Relaxed surfaces of Er5HgTl3 (P63/mcm)

Miller indices refer to the conventional cell with roughly a = 9.1 Å, c = 6.7 Å. A slab's termination, or an adsorbate's site, needn't be the most stable one. Unless it was free, the lattice is the bulk crystal's, which may come from another functional.

A (0001) slab (20 Er, 4 Hg and 12 Tl atoms), relaxed in r2SCAN with the first 18 atoms held:
36
Lattice="9.065 0 0 -4.5325 7.8505 0 0 0 27.0669" pbc="T T F"
Er 2.518 0 11.008
Tl 5.602 0 11.008
Er -1.259 2.18 11.008
Tl 1.732 2.999 11.008
Tl -2.801 4.851 11.008
Er 3.274 5.67 11.008
Hg 0 0 12.692
Er 4.532 2.617 12.692
Er 0 5.234 12.692
Tl 3.463 0 14.375
Er 6.547 0 14.375
Er 1.259 2.18 14.375
Tl -1.732 2.999 14.375
Tl 2.801 4.851 14.375
Er -3.274 5.67 14.375
Hg 0 0 16.059
Er 4.532 2.617 16.059
Er 0 5.234 16.059
Er 6.413 0 7.804
Er 1.326 2.297 7.804
Er -3.206 5.554 7.804
Tl 3.351 0 7.861
Tl -1.675 2.902 7.861
Tl 2.857 4.949 7.861
Hg 0 0 9.152
Er 4.532 2.617 9.264
Er 0 5.234 9.264
Er 2.392 0 17.707
Er -1.196 2.072 17.707
Er 3.336 5.779 17.707
Tl 5.485 0 18.004
Tl 1.79 3.1 18.004
Tl -2.743 4.75 18.004
Er 4.532 2.617 19.305
Er 0 5.234 19.305
Hg 0 0 19.604

A (10-10) slab (20 Er, 4 Hg and 12 Tl atoms), relaxed in r2SCAN with the first 12 atoms held:
36
Lattice="6.7354 0 0 0 9.065 0 0 0 28.8006" pbc="T T F"
Tl 1.684 2.801 12.491
Tl 5.052 6.264 12.491
Er 0 0 12.874
Er 3.368 0 12.874
Er 5.052 3.274 13.31
Er 1.684 5.791 13.31
Tl 5.052 1.069 15.49
Er 1.684 2.015 15.49
Hg 0 4.532 15.49
Hg 3.368 4.532 15.49
Er 5.052 7.05 15.49
Tl 1.684 7.996 15.49
Hg 0 0 7.454
Hg 3.368 0 7.454
Tl 1.684 3.379 7.69
Tl 5.052 5.686 7.69
Er 5.052 2.623 7.756
Er 1.684 6.442 7.756
Er 1.684 1.159 9.7
Er 5.052 7.906 9.7
Er 0 4.532 10.283
Er 3.368 4.532 10.283
Tl 5.052 1.75 10.664
Tl 1.684 7.315 10.664
Er 5.052 3.265 17.702
Er 1.684 5.8 17.702
Er 0 0 18.15
Er 3.368 0 18.15
Tl 1.684 2.793 18.466
Tl 5.052 6.272 18.466
Tl 5.052 1.783 20.516
Tl 1.684 7.282 20.516
Er 0 4.532 20.588
Er 3.368 4.532 20.588
Er 1.684 1.207 21.076
Er 5.052 7.858 21.076

A (10-11) slab (20 Er, 4 Hg and 12 Tl atoms), relaxed in r2SCAN with the first 14 atoms held:
36
Lattice="9.065 0 0 4.5325 10.3439 0 0 0 25.3619" pbc="T T F"
Tl 6.264 9.164 10.871
Er 4.532 6.372 11.048
Tl 3.463 3.289 11.474
Er 6.547 3.289 11.474
Er 4.532 0.207 11.9
Tl 10.797 7.758 12.077
Er 7.806 7.137 12.61
Hg 9.065 4.386 12.752
Er 1.259 1.635 12.894
Tl 7.333 1.013 13.427
Er 4.532 8.565 13.604
Er 2.518 5.482 14.03
Tl 5.602 5.482 14.03
Er 4.532 2.4 14.456
Hg 8.814 0.131 7.488
Er 5.669 7.9 8.133
Er 4.61 4.069 8.64
Tl 11.854 6.983 8.586
Tl 5.364 1.087 8.967
Er 2.186 1.277 9.155
Hg 8.315 2.596 9.157
Er 9.175 8.278 9.358
Tl 7.266 5.628 9.451
Er 10.206 4.816 10.001
Er 12.381 9.983 10.333
Tl 7.349 9.854 14.555
Er 10.293 9.116 15.202
Er 7.963 3.954 15.516
Er 9.039 0.472 16.13
Tl 1.834 3.113 16.072
Er 6.896 7.403 16.278
Hg 9.809 6.267 16.393
Tl 3.753 7.644 16.505
Tl 6.328 1.693 16.832
Er 4.465 4.654 16.878
Er 3.467 0.774 17.257

A (11-22) slab (40 Er, 8 Hg and 24 Tl atoms), relaxed in r2SCAN with the first 36 atoms held:
72
Lattice="11.2933 0 0 0 15.701 0 0 0 24.8174" pbc="T T F"
Tl 4.163 7.85 10.343
Er 9.657 5.67 10.456
Er 9.657 10.031 10.456
Tl 3.631 2.999 10.738
Tl 3.631 12.702 10.738
Er 9.051 0 10.907
Hg 6.026 0 11.057
Er 0.379 2.617 11.057
Er 6.026 5.234 11.057
Hg 0.379 7.85 11.057
Er 6.026 10.467 11.057
Er 0.379 13.084 11.057
Er 3 0 11.207
Tl 8.42 2.999 11.376
Tl 8.42 12.702 11.376
Er 2.394 5.67 11.658
Er 2.394 10.031 11.658
Tl 7.888 7.85 11.771
Tl 0.525 0 13.046
Er 6.019 2.18 13.159
Er 6.019 13.521 13.159
Tl 11.286 4.851 13.441
Tl 11.286 10.85 13.441
Er 5.412 7.85 13.61
Hg 8.034 0 13.76
Er 2.387 2.617 13.76
Er 8.034 5.234 13.76
Hg 2.387 7.85 13.76
Er 8.034 10.467 13.76
Er 2.387 13.084 13.76
Er 10.656 7.85 13.91
Tl 4.782 4.851 14.079
Tl 4.782 10.85 14.079
Er 10.049 2.18 14.361
Er 10.049 13.521 14.361
Tl 4.25 0 14.474
Hg 4.665 0 7.445
Tl 7.897 0 7.909
Er 2.347 1.896 8.042
Er 2.347 13.805 8.042
Tl 7.332 4.838 8.246
Tl 7.332 10.863 8.246
Hg 9.786 7.85 8.273
Er 9.619 2.668 8.358
Er 4.017 5.188 8.418
Er 1.559 7.85 8.412
Er 4.017 10.513 8.418
Er 9.619 13.033 8.358
Tl 0.929 4.718 8.662
Er 6.82 7.85 8.737
Tl 0.929 10.983 8.662
Tl 0.191 0 9.029
Er 6.058 2.18 8.96
Er 6.058 13.521 8.96
Tl 8.222 7.85 15.789
Er 2.355 5.67 15.857
Er 2.355 10.031 15.857
Er 1.593 0 16.081
Tl 7.484 3.132 16.155
Tl 7.484 12.569 16.155
Er 6.854 0 16.405
Er 4.396 2.662 16.399
Er 4.396 13.039 16.399
Hg 9.92 0 16.544
Er 10.087 5.182 16.459
Er 10.087 10.519 16.459
Tl 1.081 3.012 16.572
Tl 1.081 12.689 16.572
Er 6.066 5.955 16.776
Er 6.066 9.746 16.776
Tl 0.516 7.85 16.909
Hg 3.748 7.85 17.373

A (30-34) slab (80 Er, 16 Hg and 48 Tl atoms), relaxed in r2SCAN with the first 64 atoms held:
144
Lattice="9.065 0 0 0 37.3412 0 0 0 25.6645" pbc="T T F"
Hg 0 5.467 10.708
Er 0 11.691 10.708
Tl 1.069 14.802 10.708
Er 7.05 14.802 10.708
Er 0 17.914 10.708
Hg 0 24.138 10.708
Er 0 30.361 10.708
Er 2.015 33.473 10.708
Tl 7.996 33.473 10.708
Er 0 36.585 10.708
Tl 1.732 2.034 10.915
Er 1.259 8.212 10.944
Tl 7.333 20.704 10.915
Er 7.806 26.882 10.944
Tl 6.264 0.476 11.917
Er 3.274 12.969 11.888
Tl 2.801 19.147 11.917
Er 5.791 31.639 11.888
Er 4.532 3.266 12.124
Tl 3.463 6.378 12.124
Er 6.547 6.378 12.124
Er 4.532 9.49 12.124
Hg 4.532 15.713 12.124
Er 4.532 21.937 12.124
Er 2.518 25.049 12.124
Tl 5.602 25.049 12.124
Er 4.532 28.161 12.124
Hg 4.532 34.384 12.124
Tl 6.264 12.28 12.331
Tl 2.801 30.951 12.331
Er 5.791 18.458 12.36
Er 3.274 37.129 12.36
Er 1.259 4.545 13.304
Tl 1.732 10.723 13.333
Er 7.806 23.215 13.304
Tl 7.333 29.393 13.333
Er 0 1.066 13.54
Hg 0 7.289 13.54
Er 0 13.513 13.54
Er 2.015 16.625 13.54
Tl 7.996 16.625 13.54
Er 0 19.736 13.54
Hg 0 25.96 13.54
Er 0 32.183 13.54
Tl 1.069 35.295 13.54
Er 7.05 35.295 13.54
Tl 7.333 3.856 13.747
Tl 1.732 22.527 13.747
Er 7.806 10.034 13.776
Er 1.259 28.705 13.776
Tl 2.801 2.299 14.749
Er 5.791 14.791 14.72
Tl 6.264 20.969 14.749
Er 3.274 33.462 14.72
Er 4.532 5.089 14.956
Er 2.518 8.2 14.956
Tl 5.602 8.2 14.956
Er 4.532 11.312 14.956
Hg 4.532 17.536 14.956
Er 4.532 23.759 14.956
Tl 3.463 26.871 14.956
Er 6.547 26.871 14.956
Er 4.532 29.983 14.956
Hg 4.532 36.206 14.956
Hg 0.095 3.954 7.668
Hg 8.97 22.624 7.668
Tl 1.494 7.049 7.863
Tl 7.571 25.72 7.863
Er 1.122 1.124 7.976
Er 0.1 9.846 8.004
Tl 8.256 12.942 7.951
Er 9.005 15.944 8.002
Er 7.943 19.794 7.976
Er 8.965 28.517 8.004
Tl 0.809 31.613 7.951
Er 0.06 34.614 8.002
Er 2.359 13.2 8.238
Hg 5.3 14.393 8.239
Er 6.706 31.871 8.238
Hg 3.765 33.063 8.239
Er 7.623 6.509 8.279
Er 1.442 25.18 8.279
Tl 7.298 0.104 8.372
Tl 1.767 18.775 8.372
Tl 6.357 17.38 8.999
Tl 2.708 36.05 8.999
Er 5.718 11.516 9.217
Er 3.347 30.187 9.217
Er 4.585 1.337 9.269
Er 2.511 4.519 9.277
Tl 5.531 4.568 9.322
Er 4.363 7.617 9.279
Er 4.48 20.008 9.269
Tl 3.534 23.238 9.322
Er 6.554 23.19 9.277
Er 4.702 26.287 9.279
Er 3.427 16.465 9.442
Er 5.638 35.135 9.442
Tl 2.84 10.463 9.464
Tl 6.225 29.134 9.464
Er 7.863 2.734 10.238
Er 1.202 21.405 10.238
Tl 7.196 8.917 10.295
Tl 1.869 27.588 10.295
Er 5.734 1.598 15.427
Tl 2.664 14.086 15.37
Er 3.33 20.268 15.427
Tl 6.401 32.756 15.37
Er 7.96 6.538 16.223
Tl 7.373 12.54 16.201
Er 1.105 25.209 16.223
Tl 1.692 31.21 16.201
Tl 0.998 18.435 16.343
Tl 8.067 37.106 16.343
Er 9.013 2.995 16.395
Er 1.186 11.487 16.448
Er 8.895 15.386 16.385
Er 7.044 18.483 16.387
Er 0.052 21.666 16.395
Er 7.879 30.157 16.448
Er 0.17 34.057 16.385
Er 2.021 37.154 16.387
Tl 1.825 5.623 16.666
Tl 7.24 24.294 16.666
Tl 6.3 4.228 17.292
Tl 2.765 22.899 17.292
Hg 0.768 8.61 17.425
Er 6.892 9.803 17.427
Er 3.09 16.493 17.386
Hg 8.297 27.281 17.425
Er 2.173 28.473 17.427
Er 5.975 35.164 17.386
Er 3.41 3.209 17.688
Er 4.473 7.059 17.663
Tl 3.724 10.061 17.713
Er 4.632 13.156 17.66
Er 5.655 21.879 17.688
Er 4.592 25.73 17.663
Tl 5.341 28.732 17.713
Er 4.433 31.827 17.66
Tl 6.026 15.954 17.801
Tl 3.039 34.624 17.801
Hg 4.438 0.379 17.996
Hg 4.627 19.049 17.996

A (10-12) slab (40 Er, 8 Hg and 24 Tl atoms), relaxed in r2SCAN with the first 28 atoms held:
72
Lattice="9.065 0 0 0 17.0847 0 0 0 27.1439" pbc="T T F"
Tl 6.264 7.777 11.402
Tl 7.333 16.32 11.402
Hg 0 2.655 11.767
Hg 4.532 11.198 11.767
Tl 1.732 6.076 12.132
Tl 2.801 14.618 12.132
Er 7.806 5.323 12.454
Er 5.791 13.865 12.454
Er 4.532 0.25 12.798
Er 0 8.793 12.798
Er 2.518 3.319 13.314
Tl 5.602 3.319 13.314
Er 2.015 11.861 13.314
Tl 7.996 11.861 13.314
Er 4.532 6.388 13.83
Er 0 14.93 13.83
Er 7.806 1.315 14.174
Er 5.791 9.858 14.174
Tl 1.732 0.563 14.496
Tl 2.801 9.105 14.496
Hg 0 3.983 14.862
Hg 4.532 12.525 14.862
Tl 7.333 7.403 15.227
Tl 6.264 15.946 15.227
Er 1.259 6.651 15.549
Er 3.274 15.193 15.549
Er 4.532 1.578 15.893
Er 0 10.12 15.893
Er 4.664 3.759 7.842
Er 8.933 12.302 7.842
Hg 1.141 0.894 8.258
Hg 3.391 9.436 8.258
Tl 2.81 6.252 8.383
Er 5.663 7.404 8.353
Tl 1.723 14.794 8.383
Er 7.935 15.947 8.353
Tl 7.26 4.828 9.037
Tl 6.338 13.37 9.037
Er 1.106 3.846 9.288
Er 3.427 12.389 9.288
Er 0.111 7.382 9.548
Er 4.422 15.924 9.548
Tl 3.59 1.941 10.126
Tl 0.942 10.484 10.126
Er 6.695 1.957 10.151
Er 6.902 10.499 10.151
Er 4.487 5.003 10.797
Er 0.046 13.546 10.797
Er 1.245 0.034 11.098
Er 3.287 8.577 11.098
Er 6.582 4.633 16.37
Er 7.015 13.175 16.37
Tl 3.478 4.694 16.496
Tl 1.055 13.236 16.496
Er 4.438 7.889 17.043
Er 0.094 16.431 17.043
Er 1.216 2.682 17.312
Er 3.316 11.224 17.312
Tl 7.272 1.789 17.593
Tl 6.326 10.331 17.593
Tl 2.915 0.255 18.329
Er 7.824 7.607 18.34
Tl 1.617 8.798 18.329
Er 5.774 16.149 18.34
Hg 8.391 4.571 18.784
Hg 5.207 13.114 18.784
Er 4.649 2.822 18.952
Er 8.949 11.364 18.952
Er 2.149 5.879 19.082
Er 2.383 14.421 19.082
Tl 5.282 5.815 19.203
Tl 8.315 14.357 19.203

A (11-21) slab (30 Er, 6 Hg and 18 Tl atoms), relaxed in r2SCAN with the first 18 atoms held:
54
Lattice="11.2933 0 0 0.3789 11.2869 0 0 0 25.9338" pbc="T T F"
Er 11.059 7.661 11.4
Er 8.028 10.796 11.4
Er 4.017 0.244 11.505
Er 0.379 4.007 11.505
Hg 8.034 7.769 11.505
Er 8.04 4.742 11.609
Er 5.009 7.877 11.609
Er 0.385 0.372 12.236
Tl 9.278 2.223 12.888
Tl 2.533 9.198 12.888
Tl 2.773 2.682 13.332
Er 6.026 2.186 13.385
Tl 5.64 5.454 13.438
Er 2.387 5.949 13.385
Hg 10.043 9.711 13.385
Tl 10.428 5.912 13.881
Tl 6.258 10.224 13.881
Er 8.028 7.763 14.533
Hg 4.382 4.237 7.029
Er 7.264 3.635 7.794
Er 3.877 7.138 7.794
Er 7.441 0.06 7.974
Er 4.23 1.388 8.029
Er 1.529 4.181 8.029
Er 0.31 7.435 7.974
Er 8.036 7.771 8.62
Tl 9.853 5.097 8.941
Tl 5.425 9.676 8.941
Tl 10.331 9.99 9.254
Hg 5.997 5.799 9.377
Er 9.797 1.898 9.602
Er 2.225 9.728 9.602
Tl 1.732 1.675 9.737
Tl 6.445 2.081 10.244
Tl 2.296 6.372 10.244
Er 4.079 3.945 10.82
Hg 0.375 0.363 15.226
Er 3.393 0.308 15.288
Er 0.422 3.381 15.288
Er 8.046 4.025 15.28
Er 4.293 7.906 15.28
Er 8.652 0.43 15.434
Er 0.72 8.632 15.434
Er 4.263 4.122 15.977
Tl 6.08 1.641 16.487
Tl 1.844 6.022 16.487
Tl 6.573 6.356 16.816
Er 10.022 6.082 17.043
Er 6.414 9.812 17.043
Tl 9.44 9.128 17.111
Hg 2.161 2.09 17.471
Tl 9.764 2.635 17.553
Tl 2.961 9.67 17.553
Er 11.545 11.164 18.086

A (21-32) slab (50 Er, 10 Hg and 30 Tl atoms), relaxed in r2SCAN with the first 36 atoms held:
90
Lattice="11.2933 0 0 3.2593 19.064 0 0 0 26.9368" pbc="T T F"
Tl 2.015 8.414 11.567
Er 5.268 8.91 11.613
Er 6.891 14.735 11.613
Er 6.897 18.442 11.613
Tl 5.122 12.193 11.767
Er 7.27 0.078 11.86
Tl 8.52 8.776 12.093
Er 4.251 2.981 12.232
Hg 7.276 3.066 12.355
Hg 8.906 12.598 12.355
Er 10.301 3.151 12.479
Tl 9.292 16.421 12.618
Er 7.282 6.055 12.85
Tl 12.69 13.003 12.943
Er 10.914 6.755 13.097
Er 10.921 10.462 13.097
Er 12.544 16.287 13.097
Tl 4.503 16.783 13.143
Tl 9.671 0.415 13.794
Er 1.63 0.911 13.839
Er 3.253 6.736 13.84
Er 3.259 10.443 13.839
Tl 1.484 4.195 13.994
Er 6.891 11.143 14.087
Tl 4.882 0.777 14.319
Er 3.872 14.047 14.458
Hg 5.268 4.6 14.582
Hg 6.897 14.132 14.582
Er 9.923 14.217 14.705
Tl 5.653 8.422 14.844
Er 6.904 17.12 15.076
Tl 9.052 5.005 15.17
Er 7.282 2.463 15.323
Er 8.906 8.288 15.324
Er 10.536 17.82 15.324
Tl 12.158 8.784 15.369
Hg 12.918 9.673 7.757
Tl 1.07 5.535 8.001
Hg 14.389 18.393 8.022
Er 2.692 0.108 8.268
Er 11.102 2.695 8.678
Er 3.485 3.524 8.748
Tl 5.334 9.963 8.724
Er 3.382 7.543 8.837
Er 5.409 13.06 8.776
Tl 8.45 13.832 8.934
Hg 10.8 11.382 9.142
Tl 5.724 16.299 9.222
Hg 8.658 0.779 9.279
Tl 5.395 1.059 9.427
Er 9.085 16.926 9.418
Er 7.338 3.484 9.527
Er 7.399 7.407 9.504
Er 10.982 8.209 9.662
Tl 12.154 16.782 9.905
Er 7.956 10.975 9.982
Tl 9.79 5.308 10.149
Er 2.486 11.181 10.307
Tl 5.075 5.579 10.555
Er 10.982 14.043 10.597
Tl 1.756 1.902 10.822
Er 3.318 14.908 10.787
Er 1.705 5.177 10.979
Er 14.383 18.634 10.971
Er 12.451 11.999 15.937
Er 10.937 2.414 16.073
Tl 12.464 15.258 16.1
Er 14.305 17.663 16.067
Er 3.191 3.207 16.349
Tl 9.127 11.598 16.408
Er 11.698 6.058 16.703
Tl 4.44 11.858 16.724
Tl 2.093 0.424 16.956
Er 6.212 6.241 16.967
Er 3.205 8.978 17.267
Er 6.805 9.786 17.435
Er 6.869 13.746 17.412
Er 5.16 0.3 17.493
Tl 8.667 0.785 17.467
Tl 8.825 16.153 17.533
Hg 5.398 16.427 17.669
Hg 3.321 5.898 17.784
Tl 5.692 3.413 18.003
Er 8.757 4.07 18.119
Er 10.839 9.577 18.101
Tl 8.907 7.169 18.174
Er 10.726 13.643 18.204
Er 3.116 14.317 18.199
Er 11.614 17.048 18.552
Tl 13.12 11.534 18.906

A (21-31) slab (40 Er, 8 Hg and 24 Tl atoms), relaxed in r2SCAN with the first 31 atoms held:
72
Lattice="11.2933 0 0 4.3959 15.6305 0 0 0 25.783" pbc="T T F"
Er 4.396 13.002 10.808
Er 8.028 12.263 10.884
Er 9.664 3.361 11.261
Tl 1.623 2.893 11.431
Er 12.057 13.302 11.487
Er 11.059 9.22 11.638
Hg 8.034 9.35 11.713
Tl 9.657 15.256 11.675
Tl 6.411 3.444 11.751
Er 5.009 9.48 11.788
Er 4.011 5.398 11.939
Tl 10.049 0.177 11.995
Er 6.404 15.339 12.166
Er 8.04 6.437 12.543
Er 11.672 5.698 12.618
Tl 13.827 11.07 12.712
Hg 10.043 11.688 13.071
Tl 6.258 12.305 13.429
Er 4.017 2.046 13.523
Er 7.649 1.308 13.599
Er 2.387 8.036 13.976
Tl 5.64 7.568 14.146
Er 11.678 2.347 14.203
Tl 9.278 4.3 14.39
Er 15.076 13.895 14.353
Hg 12.051 14.025 14.428
Tl 10.428 8.119 14.467
Er 9.026 14.155 14.504
Tl 2.773 4.852 14.71
Er 8.028 10.073 14.654
Er 6.026 4.384 14.881
Hg 2.088 2.327 7.522
Tl 9.502 3.177 8.125
Er 4.084 7.982 8.336
Er 11.719 8.253 8.364
Hg 3.842 5.038 8.811
Er 8.157 9.041 8.793
Er 10.096 14.158 8.757
Er 6.862 4.508 8.943
Tl 13.487 14.194 8.918
Er 12.19 4.658 9.041
Tl 5.579 10.684 8.973
Tl 10.521 11.084 9.141
Er 11.369 0.852 9.205
Tl 7.051 14.643 9.188
Er 13.614 10.77 9.491
Er 4.089 1.986 9.783
Tl 9.697 6.368 9.836
Er 7.652 1.136 9.867
Hg 6.293 7.131 10.074
Tl 2.284 7.664 10.8
Tl 2.107 0.091 15.355
Er 4.267 10.358 15.383
Er 12.062 11.164 15.38
Hg 9.451 0.661 16.057
Tl 5.973 1.397 16.295
Er 8.023 6.604 16.27
Er 11.621 5.749 16.401
Er 6.446 12.6 16.645
Er 4.259 6.852 16.914
Tl 12.975 8.656 16.941
Tl 9.554 12.312 17.022
Er 3.469 3.086 17.091
Er 8.791 3.258 17.217
Tl 6.536 9.163 17.192
Tl 14.49 12.738 17.181
Hg 11.817 2.724 17.304
Er 11.927 14.414 17.338
Er 9.953 9.213 17.385
Er 8.358 15.122 17.784
Er 4.723 15.403 17.84
Tl 6.119 4.572 18.012

A (21-31) slab (80 Er, 16 Hg and 48 Tl atoms), relaxed in r2SCAN with the first 58 atoms held:
144
Lattice="16.2368 0 0 -6.115 21.7431 0 0 0 26.1415" pbc="T T F"
Er 2.794 2.479 11.261
Er -0.264 13.35 11.261
Tl 0.167 10.093 11.431
Tl -2.891 20.964 11.431
Er 13.012 2.866 11.487
Er 9.955 13.738 11.487
Er 8.813 2.722 11.638
Er 5.755 13.593 11.638
Hg 8.118 5.669 11.713
Tl 14.243 5.706 11.675
Hg 5.061 16.54 11.713
Tl 11.185 16.577 11.675
Tl 1.994 5.632 11.751
Er 7.424 8.616 11.788
Tl -1.064 16.504 11.751
Er 4.367 19.488 11.788
Er 3.225 8.472 11.939
Er 0.167 19.343 11.939
Tl -0.167 1.245 11.995
Tl -3.224 12.117 11.995
Er 13.443 8.859 12.166
Er 10.385 19.731 12.166
Er 5.316 4.874 12.543
Er 2.258 15.746 12.543
Er 5.588 1.178 12.618
Er 2.53 12.05 12.618
Tl 11.343 0.558 12.712
Tl 8.285 11.43 12.712
Hg 10.912 4.368 13.071
Hg 7.855 15.24 13.071
Tl 10.482 8.178 13.429
Tl 7.425 19.05 13.429
Er 0 7.559 13.523
Er -3.057 18.43 13.523
Er 0.272 3.862 13.599
Er -2.785 14.734 13.599
Er 5.324 10.749 13.976
Er 2.267 21.62 13.976
Tl 5.755 7.491 14.146
Tl 2.697 18.363 14.146
Er 2.363 0.265 14.203
Er -0.694 11.136 14.203
Er 14.401 0.12 14.353
Tl 3.594 3.104 14.39
Hg 13.706 3.068 14.428
Er 11.343 10.992 14.353
Hg 10.649 13.939 14.428
Tl 0.537 13.976 14.39
Tl 7.582 3.031 14.467
Er 13.012 6.015 14.504
Tl 4.524 13.902 14.467
Er 9.955 16.886 14.504
Er 8.813 5.871 14.654
Tl 2.364 9.516 14.71
Er 5.755 16.742 14.654
Tl -0.694 20.387 14.71
Er 2.794 6.258 14.881
Er -0.264 17.129 14.881
Hg -3.289 20.339 7.513
Tl 2.585 2.568 8.128
Tl -0.479 13.387 8.123
Er 5.716 9.108 8.306
Er 2.665 19.969 8.336
Er 8.063 1.81 8.358
Er 5 12.683 8.357
Er 10.255 15.809 8.749
Er 13.32 4.959 8.756
Er 7.796 5.444 8.795
Hg 2.822 8.526 8.842
Er 4.739 16.305 8.798
Hg -0.226 19.359 8.796
Tl 14.283 1.689 8.948
Er 3.135 5.476 8.932
Tl 11.227 12.547 8.949
Er 0.082 16.307 8.929
Er 4.746 0.366 9.048
Tl 8.697 8.369 8.956
Er 1.667 11.254 9.044
Tl 5.652 19.23 8.965
Tl 10.449 3.728 9.118
Tl 7.388 14.589 9.107
Er 0.871 0.134 9.212
Tl 13.035 8.015 9.203
Er -2.171 10.986 9.224
Tl 9.928 18.881 9.185
Er 11.009 0.667 9.506
Er 7.947 11.531 9.506
Er -0.035 7.498 9.739
Tl 5.688 3.248 9.84
Tl 2.63 14.104 9.849
Er -3.088 18.335 9.79
Er 0.115 3.811 9.874
Er -2.942 14.667 9.863
Hg 5.472 6.776 10.079
Hg 2.415 17.619 10.086
Er 10.87 6.452 10.77
Er 10.7 10.038 10.76
Tl 4.931 10.74 10.791
Er 7.814 17.309 10.769
Er 7.645 20.914 10.755
Tl 1.883 21.619 10.801
Tl -5.468 19.733 15.341
Er 10.953 2.299 15.373
Tl -2.4 8.868 15.35
Er 8.067 9.57 15.382
Er 7.898 13.156 15.372
Er 5.007 20.437 15.386
Hg 0.115 1.989 16.056
Hg -2.942 12.832 16.063
Er 5.472 4.942 16.278
Tl -0.1 5.504 16.293
Er 2.415 15.797 16.268
Tl -3.157 16.36 16.302
Er 5.618 1.273 16.352
Er 2.566 12.11 16.403
Er 10.82 8.077 16.636
Er 7.758 18.941 16.636
Er 4.702 8.622 16.918
Tl 5.732 11.593 16.939
Er 1.66 19.474 16.93
Tl 8.84 0.727 16.956
Tl 11.379 5.019 17.035
Tl 8.318 15.88 17.024
Er 0.864 8.355 17.098
Er -2.215 19.242 17.093
Tl 13.116 0.378 17.176
Er 2.448 3.301 17.213
Tl 7.54 7.061 17.192
Tl 10.07 11.239 17.185
Er -0.605 14.132 17.209
Tl 4.485 17.919 17.194
Hg 2.757 0.249 17.346
Er 14.028 3.303 17.344
Hg -0.291 11.082 17.3
Er 10.971 14.164 17.346
Er 8.512 3.799 17.393
Er 5.447 14.65 17.385
Er 13.767 6.925 17.784
Er 13.051 10.5 17.836
Er 10.704 17.798 17.783
Er 9.988 21.382 17.806
Tl 3.009 6.221 18.018
Tl -0.055 17.04 18.014
Hg -0.296 21.012 18.628
